Relaxed structures from a DFT study of the Σ41 (910)[001] symmetric tilt grain boundary in fcc Ir

They can include metastable forms and reference structures, such as a clean host or a free molecule. Learned potentials proposed many of the starting structures, and made any amorphous part.

One form of the boundary (Ir140), relaxed in r2SCAN:
140
Lattice="3.845 0 0 0 17.4089 0 0 0 30.3821" pbc="T T T"
Ir 0.961 13.703 0.194
Ir 2.884 11.81 0.363
Ir 0.961 9.893 0.541
Ir 2.884 7.977 0.707
Ir 0.961 6.055 0.874
Ir 2.884 4.144 1.092
Ir 0.961 2.209 1.326
Ir 2.884 0.289 1.571
Ir 0.961 15.805 1.877
Ir 2.884 13.916 2.147
Ir 0.961 12.037 2.332
Ir 2.884 10.148 2.444
Ir 0.961 8.201 2.58
Ir 2.884 6.249 2.756
Ir 0.961 4.343 3.009
Ir 2.884 2.462 3.206
Ir 0.961 0.516 3.477
Ir 2.884 15.986 3.845
Ir 0.961 14.128 4.131
Ir 2.884 12.237 4.319
Ir 2.884 8.411 4.425
Ir 0.961 10.329 4.389
Ir 0.961 6.449 4.582
Ir 2.884 4.5 4.929
Ir 0.961 2.666 5.059
Ir 2.884 0.772 5.168
Ir 0.961 16.261 5.741
Ir 2.884 6.648 6.315
Ir 0.961 8.472 6.318
Ir 2.884 10.415 6.314
Ir 0.961 12.409 6.314
Ir 2.884 14.391 6.505
Ir 2.884 0.686 7.482
Ir 0.961 2.622 7.576
Ir 2.884 4.475 7.691
Ir 0.961 6.437 8.043
Ir 2.884 8.412 8.203
Ir 0.961 10.319 8.253
Ir 2.884 12.248 8.311
Ir 0.961 14.159 8.441
Ir 2.884 15.978 8.857
Ir 0.961 0.502 9.175
Ir 2.884 2.437 9.41
Ir 0.961 4.329 9.619
Ir 2.884 6.235 9.867
Ir 0.961 8.187 10.044
Ir 2.884 10.144 10.184
Ir 0.961 12.034 10.3
Ir 2.884 13.891 10.506
Ir 0.961 15.785 10.748
Ir 2.884 0.285 11.068
Ir 0.961 2.2 11.319
Ir 2.884 4.126 11.528
Ir 0.961 6.044 11.751
Ir 2.884 7.956 11.924
Ir 0.961 9.893 12.07
Ir 2.884 11.795 12.272
Ir 0.961 13.69 12.461
Ir 2.884 15.586 12.675
Ir 0.961 0.094 12.966
Ir 2.884 2.006 13.216
Ir 0.961 3.904 13.433
Ir 2.884 5.821 13.647
Ir 0.961 7.742 13.827
Ir 2.884 9.656 13.986
Ir 0.961 11.569 14.175
Ir 2.884 13.491 14.38
Ir 0.961 15.402 14.624
Ir 2.884 17.303 14.857
Ir 0.961 1.804 15.128
Ir 2.884 3.706 15.385
Ir 0.961 5.599 15.554
Ir 2.884 7.516 15.732
Ir 0.961 9.432 15.898
Ir 2.884 11.354 16.065
Ir 0.961 13.265 16.283
Ir 2.884 15.2 16.517
Ir 0.961 17.12 16.762
Ir 2.884 1.604 17.068
Ir 0.961 3.493 17.338
Ir 2.884 5.372 17.523
Ir 0.961 7.261 17.636
Ir 2.884 9.208 17.771
Ir 0.961 11.16 17.947
Ir 2.884 13.066 18.2
Ir 0.961 14.947 18.397
Ir 2.884 16.893 18.668
Ir 0.961 1.423 19.036
Ir 2.884 3.281 19.322
Ir 0.961 5.172 19.51
Ir 2.884 7.08 19.58
Ir 0.961 8.998 19.616
Ir 2.884 10.96 19.773
Ir 0.961 12.909 20.12
Ir 2.884 14.743 20.25
Ir 0.961 16.637 20.359
Ir 2.884 1.148 20.932
Ir 2.884 5 21.506
Ir 0.961 6.994 21.505
Ir 2.884 8.937 21.509
Ir 0.961 10.761 21.506
Ir 0.961 3.017 21.696
Ir 0.961 16.723 22.673
Ir 2.884 14.786 22.767
Ir 0.961 12.934 22.882
Ir 2.884 10.972 23.235
Ir 2.884 7.09 23.444
Ir 0.961 8.997 23.394
Ir 0.961 5.161 23.502
Ir 2.884 3.25 23.632
Ir 0.961 1.431 24.048
Ir 2.884 16.907 24.366
Ir 0.961 14.972 24.601
Ir 2.884 13.08 24.81
Ir 0.961 11.174 25.058
Ir 2.884 9.222 25.235
Ir 0.961 7.265 25.375
Ir 2.884 5.375 25.491
Ir 0.961 3.518 25.697
Ir 2.884 1.624 25.939
Ir 0.961 17.124 26.259
Ir 2.884 15.209 26.51
Ir 0.961 13.283 26.719
Ir 2.884 11.365 26.942
Ir 0.961 9.453 27.115
Ir 2.884 7.516 27.261
Ir 0.961 5.614 27.463
Ir 2.884 3.718 27.652
Ir 0.961 1.822 27.866
Ir 2.884 17.315 28.157
Ir 0.961 15.403 28.407
Ir 2.884 13.504 28.624
Ir 0.961 11.588 28.838
Ir 2.884 9.667 29.018
Ir 0.961 7.753 29.177
Ir 2.884 5.84 29.366
Ir 0.961 3.918 29.571
Ir 2.884 2.007 29.815
Ir 0.961 0.106 30.048
Ir 2.884 15.605 30.319

One form of the boundary (Ir128), relaxed in r2SCAN:
128
Lattice="3.845 0 0 0 17.4089 0 0 0 27.7899" pbc="T T T"
Ir 0 14.469 0.05
Ir 1.922 12.577 0.277
Ir 0 10.637 0.552
Ir 1.922 8.714 0.797
Ir 0 6.76 1.077
Ir 1.922 4.825 1.362
Ir 0 2.935 1.557
Ir 1.922 1.052 1.715
Ir 0 16.595 1.861
Ir 1.922 14.69 2.011
Ir 0 12.784 2.181
Ir 1.922 10.858 2.392
Ir 0 8.899 2.674
Ir 1.922 6.959 2.953
Ir 0 5.032 3.276
Ir 1.922 3.151 3.524
Ir 0 1.298 3.72
Ir 1.922 16.825 3.825
Ir 0 14.934 3.911
Ir 1.922 12.984 4.053
Ir 0 11.044 4.238
Ir 1.922 9.107 4.534
Ir 0 7.172 4.834
Ir 1.922 5.261 5.175
Ir 0 3.418 5.574
Ir 1.922 1.527 5.735
Ir 1.922 15.108 5.835
Ir 0 17.007 5.795
Ir 0 13.206 5.875
Ir 1.922 11.214 6.06
Ir 0 9.284 6.405
Ir 1.922 7.409 6.576
Ir 1.922 3.69 7.489
Ir 0 1.701 7.76
Ir 0 11.468 7.756
Ir 1.922 13.266 7.753
Ir 0 15.174 7.756
Ir 1.922 17.13 7.76
Ir 0 5.522 8.403
Ir 1.922 7.473 8.93
Ir 0 9.313 9.111
Ir 1.922 11.239 9.457
Ir 0 13.207 9.639
Ir 1.922 15.107 9.678
Ir 0 17.016 9.707
Ir 1.922 1.515 9.779
Ir 0 3.389 10.011
Ir 1.922 5.268 10.281
Ir 0 7.176 10.664
Ir 1.922 9.126 10.986
Ir 0 11.044 11.275
Ir 1.922 12.993 11.462
Ir 0 14.938 11.603
Ir 1.922 16.824 11.692
Ir 0 1.294 11.794
Ir 1.922 3.166 11.969
Ir 0 5.044 12.261
Ir 1.922 6.951 12.555
Ir 0 8.9 12.832
Ir 1.922 10.865 13.13
Ir 0 12.782 13.331
Ir 1.922 14.695 13.503
Ir 0 16.587 13.67
Ir 1.922 1.059 13.79
Ir 0 2.94 13.945
Ir 1.922 4.832 14.172
Ir 0 6.772 14.447
Ir 1.922 8.694 14.692
Ir 0 10.649 14.972
Ir 1.922 12.584 15.257
Ir 0 14.474 15.452
Ir 1.922 16.357 15.61
Ir 0 0.813 15.756
Ir 1.922 2.719 15.905
Ir 0 4.625 16.076
Ir 1.922 6.55 16.287
Ir 0 8.51 16.569
Ir 1.922 10.45 16.848
Ir 0 12.377 17.17
Ir 1.922 14.258 17.419
Ir 0 16.111 17.615
Ir 1.922 0.584 17.72
Ir 0 2.475 17.806
Ir 1.922 4.425 17.948
Ir 0 6.365 18.133
Ir 1.922 8.302 18.429
Ir 0 10.237 18.729
Ir 1.922 12.147 19.07
Ir 0 13.991 19.469
Ir 1.922 15.882 19.63
Ir 0 0.402 19.689
Ir 1.922 2.301 19.73
Ir 0 4.203 19.77
Ir 1.922 6.194 19.955
Ir 0 8.125 20.3
Ir 1.922 10 20.471
Ir 1.922 13.719 21.384
Ir 1.922 4.143 21.648
Ir 1.922 0.279 21.655
Ir 0 2.235 21.651
Ir 0 5.941 21.651
Ir 0 15.708 21.655
Ir 0 11.887 22.298
Ir 1.922 9.936 22.825
Ir 0 8.096 23.006
Ir 1.922 6.17 23.352
Ir 0 4.202 23.534
Ir 0 0.393 23.602
Ir 1.922 2.302 23.573
Ir 1.922 15.893 23.674
Ir 0 14.02 23.906
Ir 1.922 12.141 24.176
Ir 0 10.233 24.559
Ir 1.922 8.283 24.881
Ir 0 6.365 25.17
Ir 1.922 4.415 25.357
Ir 0 2.471 25.498
Ir 1.922 0.585 25.587
Ir 0 16.115 25.689
Ir 1.922 14.243 25.864
Ir 0 12.365 26.156
Ir 1.922 10.458 26.449
Ir 0 8.509 26.727
Ir 1.922 6.544 27.025
Ir 0 4.627 27.226
Ir 1.922 2.714 27.397
Ir 0 0.822 27.565
Ir 1.922 16.35 27.685

One form of the boundary (Ir132), relaxed in r2SCAN:
132
Lattice="3.845 0 0 0 17.4089 0 0 0 28.6564" pbc="T T T"
Ir 0 9.742 0.153
Ir 1.922 7.877 0.322
Ir 0 6.014 0.492
Ir 1.922 4.113 0.69
Ir 0 2.17 0.868
Ir 1.922 0.22 1.063
Ir 0 15.661 1.331
Ir 1.922 13.718 1.582
Ir 0 11.825 1.856
Ir 1.922 9.961 2.146
Ir 0 8.098 2.333
Ir 1.922 6.233 2.467
Ir 0 4.345 2.569
Ir 1.922 2.379 2.71
Ir 0 0.411 2.901
Ir 1.922 15.896 3.181
Ir 0 13.944 3.487
Ir 1.922 12.046 3.849
Ir 0 10.179 4.096
Ir 0 6.417 4.439
Ir 1.922 8.328 4.375
Ir 0 2.598 4.528
Ir 1.922 4.505 4.486
Ir 1.922 0.611 4.705
Ir 0 16.085 5.052
Ir 1.922 14.236 5.227
Ir 0 12.287 5.732
Ir 0 0.847 6.403
Ir 1.922 2.654 6.403
Ir 0 4.574 6.402
Ir 1.922 6.539 6.398
Ir 0 8.524 6.392
Ir 1.922 10.505 6.711
Ir 1.922 14.17 7.582
Ir 0 16.052 7.745
Ir 1.922 0.582 8.088
Ir 0 2.599 8.275
Ir 1.922 4.507 8.314
Ir 0 6.408 8.37
Ir 1.922 8.334 8.449
Ir 0 10.215 8.608
Ir 1.922 12.041 9.016
Ir 0 13.942 9.332
Ir 1.922 15.876 9.612
Ir 0 0.413 9.897
Ir 1.922 2.372 10.087
Ir 0 4.343 10.235
Ir 1.922 6.236 10.334
Ir 0 8.11 10.463
Ir 1.922 9.948 10.683
Ir 0 11.816 10.923
Ir 1.922 13.721 11.22
Ir 0 15.661 11.473
Ir 1.922 0.222 11.734
Ir 0 2.165 11.93
Ir 1.922 4.104 12.113
Ir 0 6.029 12.292
Ir 1.922 7.878 12.481
Ir 0 9.733 12.675
Ir 1.922 11.611 12.87
Ir 0 13.518 13.114
Ir 1.922 15.445 13.331
Ir 0 17.398 13.559
Ir 1.922 1.973 13.807
Ir 0 3.894 14.004
Ir 1.922 5.79 14.238
Ir 0 7.667 14.481
Ir 1.922 9.532 14.65
Ir 0 11.395 14.821
Ir 1.922 13.296 15.018
Ir 0 15.239 15.196
Ir 1.922 17.189 15.391
Ir 0 1.748 15.659
Ir 1.922 3.69 15.911
Ir 0 5.584 16.185
Ir 1.922 7.448 16.475
Ir 0 9.31 16.661
Ir 1.922 11.176 16.795
Ir 0 13.064 16.897
Ir 1.922 15.03 17.038
Ir 0 16.997 17.229
Ir 1.922 1.513 17.509
Ir 0 3.465 17.815
Ir 1.922 5.363 18.177
Ir 0 7.23 18.425
Ir 1.922 9.08 18.704
Ir 0 10.992 18.767
Ir 1.922 12.904 18.814
Ir 0 14.811 18.856
Ir 1.922 16.798 19.034
Ir 0 1.324 19.381
Ir 1.922 3.173 19.555
Ir 0 5.121 20.06
Ir 0 8.885 20.72
Ir 1.922 10.87 20.726
Ir 0 12.835 20.73
Ir 1.922 14.755 20.731
Ir 0 16.562 20.731
Ir 1.922 6.904 21.039
Ir 1.922 3.238 21.911
Ir 0 1.357 22.073
Ir 1.922 16.827 22.417
Ir 1.922 12.902 22.642
Ir 0 14.81 22.603
Ir 0 11.001 22.698
Ir 1.922 9.075 22.777
Ir 0 7.194 22.936
Ir 1.922 5.368 23.344
Ir 0 3.467 23.66
Ir 1.922 1.533 23.94
Ir 0 16.996 24.225
Ir 1.922 15.037 24.415
Ir 0 13.066 24.563
Ir 1.922 11.173 24.663
Ir 0 9.299 24.792
Ir 1.922 7.461 25.011
Ir 0 5.593 25.251
Ir 1.922 3.688 25.549
Ir 0 1.748 25.802
Ir 1.922 17.187 26.062
Ir 0 15.244 26.258
Ir 1.922 13.305 26.441
Ir 0 11.38 26.62
Ir 1.922 9.531 26.809
Ir 0 7.676 27.003
Ir 1.922 5.798 27.198
Ir 0 3.891 27.443
Ir 1.922 1.964 27.66
Ir 0 0.011 27.887
Ir 1.922 15.436 28.135
Ir 0 13.515 28.332
Ir 1.922 11.619 28.566

One form of the boundary (Ir142), relaxed in r2SCAN:
142
Lattice="3.845 0 0 0 17.4089 0 0 0 30.855" pbc="T T T"
Ir 0.961 13.688 0.134
Ir 2.884 11.791 0.364
Ir 0.961 9.884 0.565
Ir 2.884 7.987 0.74
Ir 0.961 6.087 0.93
Ir 2.884 4.175 1.154
Ir 0.961 2.267 1.323
Ir 2.884 0.322 1.537
Ir 0.961 15.807 1.775
Ir 2.884 13.892 2.066
Ir 0.961 12.005 2.32
Ir 2.884 10.14 2.493
Ir 0.961 8.217 2.656
Ir 2.884 6.28 2.828
Ir 0.961 4.369 3.08
Ir 2.884 2.482 3.266
Ir 0.961 0.605 3.411
Ir 2.884 16.025 3.638
Ir 0.961 14.067 4.031
Ir 2.884 12.227 4.349
Ir 2.884 8.428 4.529
Ir 0.961 10.335 4.463
Ir 0.961 6.468 4.677
Ir 2.884 4.529 5.007
Ir 2.884 0.75 5.218
Ir 0.961 2.661 5.165
Ir 0.961 16.279 5.295
Ir 2.884 14.385 5.958
Ir 2.884 6.66 6.435
Ir 0.961 8.499 6.438
Ir 2.884 10.453 6.448
Ir 0.961 12.46 6.522
Ir 0.961 16.153 7.591
Ir 2.884 0.688 7.657
Ir 0.961 2.615 7.705
Ir 2.884 4.503 7.854
Ir 0.961 6.454 8.193
Ir 2.884 8.406 8.355
Ir 0.961 10.333 8.413
Ir 2.884 12.242 8.506
Ir 0.961 14.04 8.923
Ir 2.884 15.99 9.251
Ir 0.961 0.551 9.445
Ir 2.884 2.448 9.597
Ir 0.961 4.335 9.776
Ir 2.884 6.245 10.039
Ir 0.961 8.19 10.22
Ir 2.884 10.11 10.389
Ir 0.961 11.958 10.579
Ir 2.884 13.849 10.808
Ir 0.961 15.78 11.108
Ir 2.884 0.296 11.342
Ir 0.961 2.231 11.537
Ir 2.884 4.143 11.712
Ir 0.961 6.047 11.94
Ir 2.884 7.958 12.124
Ir 0.961 9.843 12.324
Ir 2.884 11.748 12.525
Ir 0.961 13.651 12.724
Ir 2.884 15.57 12.99
Ir 0.961 0.093 13.215
Ir 2.884 2.011 13.415
Ir 0.961 3.934 13.646
Ir 2.884 5.836 13.854
Ir 0.961 7.729 14.064
Ir 2.884 9.635 14.243
Ir 0.961 11.541 14.443
Ir 2.884 13.441 14.656
Ir 0.961 15.357 14.876
Ir 2.884 17.291 15.093
Ir 0.961 1.816 15.315
Ir 2.884 3.721 15.562
Ir 0.961 5.618 15.792
Ir 2.884 7.524 15.992
Ir 0.961 9.422 16.168
Ir 2.884 11.322 16.358
Ir 0.961 13.234 16.581
Ir 2.884 15.142 16.75
Ir 0.961 17.087 16.964
Ir 2.884 1.602 17.202
Ir 0.961 3.517 17.494
Ir 2.884 5.404 17.748
Ir 0.961 7.269 17.92
Ir 2.884 9.192 18.084
Ir 0.961 11.129 18.256
Ir 2.884 13.04 18.507
Ir 0.961 14.927 18.693
Ir 2.884 16.803 18.839
Ir 0.961 1.384 19.065
Ir 2.884 3.342 19.458
Ir 0.961 5.181 19.776
Ir 2.884 7.074 19.89
Ir 0.961 8.981 19.957
Ir 2.884 10.941 20.104
Ir 0.961 12.88 20.435
Ir 2.884 14.748 20.593
Ir 0.961 16.659 20.646
Ir 2.884 1.13 20.722
Ir 0.961 3.024 21.386
Ir 2.884 4.949 21.95
Ir 0.961 6.955 21.875
Ir 2.884 8.91 21.865
Ir 0.961 10.749 21.863
Ir 2.884 1.256 23.019
Ir 2.884 14.794 23.133
Ir 0.961 16.721 23.084
Ir 0.961 12.906 23.282
Ir 2.884 10.955 23.62
Ir 2.884 7.076 23.84
Ir 0.961 9.002 23.783
Ir 0.961 5.166 23.933
Ir 2.884 3.369 24.35
Ir 0.961 1.419 24.679
Ir 2.884 16.858 24.872
Ir 0.961 14.961 25.024
Ir 2.884 13.074 25.204
Ir 0.961 11.163 25.467
Ir 2.884 9.219 25.648
Ir 0.961 7.299 25.816
Ir 2.884 5.45 26.006
Ir 0.961 3.56 26.235
Ir 2.884 1.629 26.535
Ir 0.961 17.113 26.77
Ir 2.884 15.178 26.965
Ir 0.961 13.266 27.14
Ir 2.884 11.362 27.368
Ir 0.961 9.451 27.551
Ir 2.884 7.566 27.751
Ir 0.961 5.66 27.952
Ir 2.884 3.758 28.151
Ir 0.961 1.839 28.417
Ir 2.884 17.316 28.642
Ir 0.961 15.398 28.843
Ir 2.884 13.475 29.073
Ir 0.961 11.573 29.281
Ir 2.884 9.68 29.491
Ir 0.961 7.774 29.67
Ir 2.884 5.868 29.87
Ir 0.961 3.968 30.084
Ir 2.884 2.051 30.303
Ir 0.961 0.118 30.521
Ir 2.884 15.593 30.743

The cleaved cell (Ir140), relaxed in r2SCAN:
140
Lattice="3.845 0 0 0 17.4089 0 0 0 43.3821" pbc="T T F"
Ir 2.884 0.807 6.948
Ir 0.962 2.632 7.123
Ir 2.884 4.519 7.313
Ir 0.962 6.45 7.506
Ir 2.884 8.358 7.71
Ir 0.962 10.267 7.916
Ir 2.884 12.192 8.122
Ir 0.962 14.116 8.336
Ir 2.884 16.045 8.496
Ir 0.962 0.49 8.649
Ir 2.884 2.457 8.94
Ir 0.962 4.369 9.134
Ir 2.884 6.24 9.302
Ir 0.962 8.157 9.51
Ir 2.884 10.078 9.714
Ir 0.962 11.997 9.917
Ir 2.884 13.912 10.121
Ir 0.962 15.834 10.347
Ir 2.884 0.332 10.608
Ir 0.962 2.226 10.836
Ir 2.884 4.129 11.046
Ir 0.962 6.04 11.258
Ir 2.884 7.941 11.443
Ir 0.962 9.85 11.638
Ir 2.884 11.766 11.848
Ir 0.962 13.691 12.056
Ir 2.884 15.606 12.27
Ir 0.962 0.109 12.514
Ir 2.884 2.007 12.749
Ir 0.962 3.904 12.971
Ir 2.884 5.812 13.178
Ir 0.962 7.714 13.361
Ir 2.884 9.631 13.539
Ir 0.962 11.55 13.738
Ir 2.884 13.477 13.954
Ir 0.962 15.402 14.188
Ir 2.884 17.313 14.413
Ir 0.962 1.812 14.678
Ir 2.884 3.701 14.925
Ir 0.962 5.585 15.091
Ir 2.884 7.499 15.276
Ir 0.962 9.414 15.444
Ir 2.884 11.335 15.616
Ir 0.962 13.253 15.836
Ir 2.884 15.196 16.069
Ir 0.962 17.119 16.316
Ir 2.884 1.602 16.62
Ir 0.962 3.487 16.885
Ir 2.884 5.359 17.069
Ir 0.962 7.245 17.179
Ir 2.884 9.19 17.316
Ir 0.962 11.139 17.492
Ir 2.884 13.049 17.746
Ir 0.962 14.933 17.947
Ir 2.884 16.883 18.217
Ir 0.962 1.412 18.594
Ir 2.884 3.268 18.898
Ir 0.962 5.162 19.057
Ir 2.884 7.066 19.126
Ir 0.962 8.981 19.163
Ir 2.884 10.942 19.318
Ir 0.962 12.893 19.667
Ir 2.884 14.727 19.794
Ir 0.962 16.616 19.904
Ir 2.884 1.125 20.499
Ir 2.884 5 21.06
Ir 0.962 6.984 21.054
Ir 2.884 8.923 21.055
Ir 0.962 10.745 21.051
Ir 0.962 3.02 21.206
Ir 0.962 16.731 22.215
Ir 2.884 14.779 22.308
Ir 0.962 12.924 22.423
Ir 2.884 10.956 22.779
Ir 0.962 8.983 22.938
Ir 0.962 5.151 23.045
Ir 2.884 7.078 22.991
Ir 2.884 3.244 23.159
Ir 0.962 1.437 23.585
Ir 2.884 16.906 23.902
Ir 0.962 14.975 24.13
Ir 2.884 13.074 24.34
Ir 0.962 11.16 24.601
Ir 2.884 9.206 24.781
Ir 0.962 7.251 24.925
Ir 2.884 5.369 25.046
Ir 0.962 3.518 25.247
Ir 2.884 1.631 25.479
Ir 0.962 17.139 25.792
Ir 2.884 15.213 26.038
Ir 0.962 13.279 26.247
Ir 2.884 11.358 26.472
Ir 0.962 9.435 26.66
Ir 2.884 7.503 26.819
Ir 0.962 5.612 27.029
Ir 2.884 3.726 27.209
Ir 0.962 1.838 27.416
Ir 2.884 17.34 27.691
Ir 0.962 15.426 27.92
Ir 2.884 13.511 28.13
Ir 0.962 11.569 28.358
Ir 2.884 9.648 28.554
Ir 0.962 7.739 28.744
Ir 2.884 5.829 28.947
Ir 0.962 3.929 29.14
Ir 2.884 2.04 29.371
Ir 0.962 0.141 29.589
Ir 2.884 15.636 29.812
Ir 0.962 13.709 30.032
Ir 2.884 11.798 30.238
Ir 0.962 9.867 30.452
Ir 2.884 7.949 30.657
Ir 0.962 6.047 30.862
Ir 2.884 4.148 31.087
Ir 0.962 2.247 31.291
Ir 2.884 0.341 31.497
Ir 0.962 15.843 31.722
Ir 2.884 13.931 31.933
Ir 0.962 12.019 32.139
Ir 2.884 10.093 32.355
Ir 0.962 8.181 32.56
Ir 2.884 6.281 32.781
Ir 0.962 4.382 33.024
Ir 2.884 2.471 33.232
Ir 0.962 0.563 33.44
Ir 2.884 16.06 33.65
Ir 0.962 14.14 33.862
Ir 2.884 12.217 34.081
Ir 0.962 10.34 34.261
Ir 2.884 8.418 34.451
Ir 0.962 6.448 34.733
Ir 2.884 4.59 34.883
Ir 0.962 2.67 35.031
Ir 2.884 0.761 35.239
Ir 0.962 16.252 35.448
Ir 2.884 14.341 35.661
Ir 0.962 12.432 35.872
Ir 2.884 10.489 36.071
Ir 0.962 8.591 36.265
Ir 2.884 6.759 36.434

The cleaved cell (Ir140), relaxed in r2SCAN:
140
Lattice="3.845 0 0 0 17.4089 0 0 0 43.3821" pbc="T T F"
Ir 2.884 6.709 6.846
Ir 0.962 8.547 7.004
Ir 2.884 10.481 7.213
Ir 0.962 12.407 7.428
Ir 2.884 14.224 7.638
Ir 2.884 0.828 8.082
Ir 0.962 2.647 8.272
Ir 2.884 4.545 8.404
Ir 0.962 6.424 8.544
Ir 2.884 8.407 8.815
Ir 0.962 10.281 9.023
Ir 2.884 12.164 9.224
Ir 0.962 14.171 9.386
Ir 2.884 16.043 9.573
Ir 0.962 0.498 9.804
Ir 2.884 2.463 10.08
Ir 0.962 4.382 10.284
Ir 2.884 6.249 10.488
Ir 0.962 8.147 10.714
Ir 2.884 10.073 10.921
Ir 0.962 11.996 11.127
Ir 2.884 13.903 11.312
Ir 0.962 15.827 11.496
Ir 2.884 0.322 11.757
Ir 0.962 2.219 11.984
Ir 2.884 4.125 12.192
Ir 0.962 6.035 12.423
Ir 2.884 7.921 12.62
Ir 0.962 9.849 12.809
Ir 2.884 11.781 13.029
Ir 0.962 13.695 13.222
Ir 2.884 15.613 13.418
Ir 0.962 0.119 13.668
Ir 2.884 2.016 13.91
Ir 0.962 3.901 14.126
Ir 2.884 5.806 14.34
Ir 0.962 7.718 14.525
Ir 2.884 9.633 14.706
Ir 0.962 11.55 14.905
Ir 2.884 13.491 15.117
Ir 0.962 15.412 15.347
Ir 2.884 17.315 15.566
Ir 0.962 1.811 15.835
Ir 2.884 3.701 16.082
Ir 0.962 5.585 16.253
Ir 2.884 7.498 16.44
Ir 0.962 9.415 16.608
Ir 2.884 11.342 16.782
Ir 0.962 13.257 17.001
Ir 2.884 15.2 17.229
Ir 0.962 17.123 17.476
Ir 2.884 1.601 17.777
Ir 0.962 3.485 18.044
Ir 2.884 5.357 18.232
Ir 0.962 7.244 18.344
Ir 2.884 9.188 18.484
Ir 0.962 11.143 18.658
Ir 2.884 13.054 18.913
Ir 0.962 14.94 19.112
Ir 2.884 16.885 19.379
Ir 0.962 1.414 19.751
Ir 2.884 3.269 20.046
Ir 0.962 5.16 20.22
Ir 2.884 7.066 20.292
Ir 0.962 8.982 20.328
Ir 2.884 10.944 20.483
Ir 0.962 12.894 20.826
Ir 2.884 14.731 20.958
Ir 0.962 16.625 21.067
Ir 2.884 1.135 21.651
Ir 2.884 4.995 22.216
Ir 0.962 6.981 22.217
Ir 2.884 8.925 22.218
Ir 0.962 10.748 22.216
Ir 0.962 3.011 22.397
Ir 0.962 16.729 23.38
Ir 2.884 14.78 23.473
Ir 0.962 12.927 23.585
Ir 2.884 10.957 23.944
Ir 0.962 8.985 24.104
Ir 0.962 5.154 24.213
Ir 2.884 7.079 24.156
Ir 2.884 3.249 24.339
Ir 0.962 1.434 24.752
Ir 2.884 16.905 25.073
Ir 0.962 14.973 25.3
Ir 2.884 13.073 25.51
Ir 0.962 11.16 25.769
Ir 2.884 9.212 25.948
Ir 0.962 7.259 26.093
Ir 2.884 5.373 26.212
Ir 0.962 3.522 26.409
Ir 2.884 1.633 26.649
Ir 0.962 17.134 26.963
Ir 2.884 15.211 27.205
Ir 0.962 13.28 27.417
Ir 2.884 11.357 27.644
Ir 0.962 9.437 27.824
Ir 2.884 7.51 27.984
Ir 0.962 5.618 28.186
Ir 2.884 3.727 28.375
Ir 0.962 1.838 28.577
Ir 2.884 17.339 28.853
Ir 0.962 15.416 29.092
Ir 2.884 13.502 29.302
Ir 0.962 11.573 29.527
Ir 2.884 9.652 29.721
Ir 0.962 7.744 29.909
Ir 2.884 5.835 30.107
Ir 0.962 3.938 30.292
Ir 2.884 2.033 30.532
Ir 0.962 0.127 30.755
Ir 2.884 15.629 30.981
Ir 0.962 13.707 31.221
Ir 2.884 11.792 31.425
Ir 0.962 9.873 31.619
Ir 2.884 7.962 31.828
Ir 0.962 6.059 32.027
Ir 2.884 4.16 32.22
Ir 0.962 2.251 32.442
Ir 2.884 0.346 32.658
Ir 0.962 15.851 32.885
Ir 2.884 13.943 33.138
Ir 0.962 12.021 33.363
Ir 2.884 10.105 33.556
Ir 0.962 8.191 33.755
Ir 2.884 6.274 33.966
Ir 0.962 4.362 34.179
Ir 2.884 2.489 34.347
Ir 0.962 0.572 34.55
Ir 2.884 16.012 34.836
Ir 0.962 14.154 34.991
Ir 2.884 12.221 35.147
Ir 0.962 10.298 35.355
Ir 2.884 8.382 35.559
Ir 0.962 6.478 35.765
Ir 2.884 4.572 35.973
Ir 0.962 2.637 36.171
Ir 2.884 0.753 36.361
Ir 0.962 16.331 36.536
